Relaxed structures: Hg0.25Mg0.75S/Zn0.4375Cd0.5625S on GaAs(001)

Each layer is strained to the substrate's lattice, and an alloy is one quasirandom cell.

A superlattice of the two layers (Cd14Hg7Mg17S48Zn10), relaxed in r2SCAN:
96
Lattice="7.9917 0 0 0 7.9917 0 0 0 34.2671" pbc="T T T"
Mg 3.986 0.029 0.693
Mg 3.999 3.973 0.728
Hg 7.946 0.038 0.782
Mg 7.977 3.968 0.823
S 2.016 3.99 2.126
S 2.072 0.01 2.175
S 5.966 3.966 2.196
S 5.865 0.026 2.252
Mg 5.983 5.98 3.587
Hg 2.016 2.014 3.742
Mg 5.983 2.01 3.655
Hg 2.015 5.982 3.728
S 4.119 5.99 5.146
S 7.881 5.995 5.121
S 4.1 2 5.191
S 7.898 1.999 5.165
Mg 4.028 4.009 6.538
Mg 7.963 4.01 6.539
Mg 4.031 7.977 6.542
Mg 7.969 7.979 6.54
S 2.009 4.092 7.871
S 2.009 7.912 7.889
S 5.988 3.996 7.968
S 5.998 7.984 7.979
Mg 5.978 1.998 9.349
Hg 2.054 2.013 9.374
Mg 2.038 5.995 9.395
Mg 5.973 5.986 9.367
S 7.988 5.897 10.707
S 7.92 2.07 10.784
S 4.021 5.994 10.826
S 4.108 1.997 10.9
Mg 7.97 4.011 12.232
Hg 7.923 7.951 12.202
Mg 4.069 4.018 12.272
Mg 4.049 7.969 12.266
S 2.001 4.008 13.541
S 2.04 7.979 13.621
S 6.048 4.019 13.724
S 5.94 7.966 13.812
Hg 1.933 2.026 15.142
Mg 6.053 2.021 15.128
Hg 1.943 5.966 15.18
Mg 6.059 5.966 15.202
S 4.073 2.033 16.506
S 4.065 5.956 16.574
S 7.926 2.008 16.714
S 7.955 5.982 16.775
Zn 0.013 0.025 18.008
Cd 3.982 0.026 18
Zn 0.005 3.969 18.037
Cd 3.977 3.964 18.11
S 6.11 0.001 19.354
S 1.885 0.107 19.407
S 6.129 3.993 19.428
S 1.852 3.884 19.478
Zn 1.922 1.966 20.832
Cd 6.041 1.966 20.925
Cd 1.937 6.02 20.855
Cd 6.056 6.025 20.912
S 3.842 1.991 22.176
S 0.139 1.869 22.344
S 3.981 5.99 22.334
S 0.018 6.112 22.495
Zn 0.039 0.04 23.803
Cd 3.933 0.047 23.814
Cd 0.033 3.944 23.773
Cd 3.921 3.938 23.804
S 6.112 0.133 25.128
S 5.993 3.878 25.248
S 1.855 0.002 25.275
S 1.957 3.996 25.39
Zn 1.921 1.97 26.579
Zn 6.069 1.971 26.569
Zn 1.918 6.024 26.585
Cd 6.074 6.035 26.572
S 3.993 1.946 27.686
S 3.874 6.034 27.82
S 0.001 1.985 27.955
S 0.126 6.008 28.086
Cd 3.926 3.943 29.206
Zn 0.037 0.041 29.317
Cd 3.927 0.047 29.328
Zn 0.036 3.958 29.285
S 6.071 3.991 30.541
S 6.095 0.006 30.611
S 1.893 3.866 30.717
S 1.868 0.133 30.783
Cd 6.002 2.023 32.115
Cd 1.966 5.976 32.128
Cd 6.009 5.969 32.094
Zn 1.958 2.024 32.165
S 3.885 2.012 33.524
S 0.084 2.094 33.552
S 4.003 5.989 33.63
S 7.965 5.907 33.661
